Relaxed structures: Sc2ZrPt3

In Sc2ZrPt3, a fraction x of the Pt atoms was replaced by Pd. Every composition used one cell of 12 atoms with 6 of these sites, and the atoms and the lattice relaxed.

Sc2ZrPt3 (Immm), relaxed in r2SCAN (our DFT code):
{"group": "Immm", "cell": {"a": 3.441, "b": 4.319, "c": 15.155}, "sites": [["Pt", "2d", 0, 0.5, 0], ["Pt", "4i", 0, 0, 0.1413], ["Sc", "4i", 0, 0, 0.3216], ["Zr", "2b", 0, 0.5, 0.5]]}

Sc2ZrPt3 (Immm), relaxed in PBEsol (our DFT code):
{"group": "Immm", "cell": {"a": 3.414, "b": 4.297, "c": 15.019}, "sites": [["Pt", "2d", 0, 0.5, 0], ["Pt", "4i", 0, 0, 0.1413], ["Sc", "4i", 0, 0, 0.3217], ["Zr", "2b", 0, 0.5, 0.5]]}

Sc2ZrPt3 (Immm), relaxed in BEEF-vdW (VASP):
{"group": "Immm", "cell": {"a": 3.455, "b": 4.39, "c": 15.231}, "sites": [["Pt", "2d", 0, 0.5, 0], ["Pt", "4i", 0, 0, 0.1425], ["Sc", "4i", 0, 0, 0.3225], ["Zr", "2b", 0, 0.5, 0.5]]}

Sc2ZrPdPt2 (C2/c), relaxed in PBEsol (our DFT code):
{"group": "C2/c", "cell": {"a": 5.499, "b": 14.977, "c": 5.501, "beta": 103.75}, "sites": [["Pd", "4e", 0, 0.1088, 0.75], ["Pt", "4d", 0.25, 0.25, 0.5], ["Pt", "4e", 0, 0.3919, 0.75], ["Sc", "4e", 0, 0.0743, 0.25], ["Sc", "4e", 0, 0.4282, 0.25], ["Zr", "4c", 0.25, 0.25, 0]]}

Sc2ZrPd2Pt (Immm), relaxed in r2SCAN (our DFT code):
{"group": "Immm", "cell": {"a": 3.406, "b": 4.395, "c": 15.016}, "sites": [["Pd", "4i", 0, 0, 0.1421], ["Pt", "2d", 0, 0.5, 0], ["Sc", "4i", 0, 0, 0.3249], ["Zr", "2b", 0, 0.5, 0.5]]}

Sc2ZrPd2Pt (Immm), relaxed in PBEsol (our DFT code):
{"group": "Immm", "cell": {"a": 3.382, "b": 4.361, "c": 14.897}, "sites": [["Pd", "4i", 0, 0, 0.1419], ["Pt", "2d", 0, 0.5, 0], ["Sc", "4i", 0, 0, 0.3245], ["Zr", "2b", 0, 0.5, 0.5]]}

Sc2ZrPd2Pt (Immm), relaxed in BEEF-vdW (VASP):
{"group": "Immm", "cell": {"a": 3.426, "b": 4.47, "c": 15.101}, "sites": [["Pd", "4i", 0, 0, 0.1437], ["Pt", "2d", 0, 0.5, 0], ["Sc", "4i", 0, 0, 0.3262], ["Zr", "2b", 0, 0.5, 0.5]]}

Sc2ZrPd2Pt (Immm), relaxed in HSE06 (our DFT code):
{"group": "Immm", "cell": {"a": 3.397, "b": 4.41, "c": 15.003}, "sites": [["Pd", "4i", 0, 0, 0.1412], ["Pt", "2d", 0, 0.5, 0], ["Sc", "4i", 0, 0, 0.3254], ["Zr", "2b", 0, 0.5, 0.5]]}

Sc4Zr2Pd5Pt (C2/m), relaxed in PBEsol (our DFT code):
{"group": "C2/m", "cell": {"a": 5.514, "b": 14.933, "c": 5.513, "beta": 104.38}, "sites": [["Pd", "2c", 0, 0, 0.5], ["Pd", "8j", 0.2475, 0.1414, 0.2501], ["Pt", "2b", 0, 0.5, 0], ["Sc", "8j", 0.248, 0.3237, 0.2497], ["Zr", "2a", 0, 0, 0], ["Zr", "2d", 0, 0.5, 0.5]]}

Sc2ZrPd3 (Immm), relaxed in r2SCAN (our DFT code):
{"group": "Immm", "cell": {"a": 3.411, "b": 4.376, "c": 15.112}, "sites": [["Pd", "2d", 0, 0.5, 0], ["Pd", "4i", 0, 0, 0.1408], ["Sc", "4i", 0, 0, 0.3229], ["Zr", "2b", 0, 0.5, 0.5]]}

Sc2ZrPd3 (Immm), relaxed in PBEsol (our DFT code):
{"group": "Immm", "cell": {"a": 3.386, "b": 4.343, "c": 14.971}, "sites": [["Pd", "2d", 0, 0.5, 0], ["Pd", "4i", 0, 0, 0.1407], ["Sc", "4i", 0, 0, 0.3228], ["Zr", "2b", 0, 0.5, 0.5]]}

Sc2ZrPd3 (Immm), relaxed in BEEF-vdW (VASP):
{"group": "Immm", "cell": {"a": 3.434, "b": 4.463, "c": 15.164}, "sites": [["Pd", "2d", 0, 0.5, 0], ["Pd", "4i", 0, 0, 0.1424], ["Sc", "4i", 0, 0, 0.3242], ["Zr", "2b", 0, 0.5, 0.5]]}
